MgIr2N6 (Cmmm)

MgIr2N6 was built from MgIr2O6 (P42/mnm; itself a constructed crystal) by rearranging the Mg and Ir atoms into a pattern of space group Cmmm, then replacing O by N.

How was it computed?
Structure relaxed by r2SCAN in the program VASP. Relaxed separately: PBEsol (Quantum ESPRESSO) and the machine-learned potential MACE-MPA-0.

Computing times, on virtual CPUs of a shared Intel Xeon server
Method | k-points | One run
r2SCAN (VASP) | 7×7×3 | not given
PBEsol (Quantum ESPRESSO) | 7×7×3 | 2.6 min on 8 CPUs
MS1 (VASP) | 7×7×3 | not given
MACE-MPA-0 | n/a | under 1 s on 1 CPU
One run is the wall time to compute the 18-atom cell from scratch, at fixed geometry with those k-points, plus any analysis of its bands, orbitals and charges, which differs between methods.

A machine-learned potential finds that this structure, once disturbed, distorts and gains at least 231 meV per atom. The density of states is a broadened average over interpolated bands, and can be 20% or more from the value at the Fermi level itself.

Where are the atoms?
The crystal is orthorhombic (Cmmm). Its primitive cell in extended XYZ format, in Å:
18
Lattice="4.6961 0.0466 0 0.0466 4.6961 0 0 0 9.3041" pbc="T T T"
N 1.505 1.505 9.175
N 3.319 3.319 9.175
N 1.029 3.795 4.831
N 3.795 1.029 4.831
N 1.505 1.505 3.23
N 3.313 3.313 6.203
N 1.029 3.795 7.574
N 3.681 1.143 1.551
N 3.319 3.319 3.23
N 1.511 1.511 6.203
N 3.795 1.029 7.574
N 1.143 3.681 1.551
Mg 0.04 0.04 0.034
Mg 0.04 0.04 3.067
Ir 2.412 2.412 4.601
Ir 0.04 0.04 6.203
Ir 2.412 2.412 7.804
Ir 2.412 2.412 1.551

What is known of its stability?
At 0 K, MACE-MPA-0 finds it unstable, with imaginary vibration at the zone centre (down to 135i cm⁻¹). In r2SCAN it is unstable against its elements.

What does the calculation predict?
Property | r2SCAN | PBEsol | MACE-MPA-0
Formation energy (eV/atom) | 0.970 | 0.888 | 0.888
Volume per atom (Å³) | 11.40 | 11.24 | 11.49
Density of states within 0.4 eV of E_F (states/eV per atom) | 0.51 | 0.58 | n/a

It has no band gap in r2SCAN, and the states at the Fermi level are mainly N p and Ir d.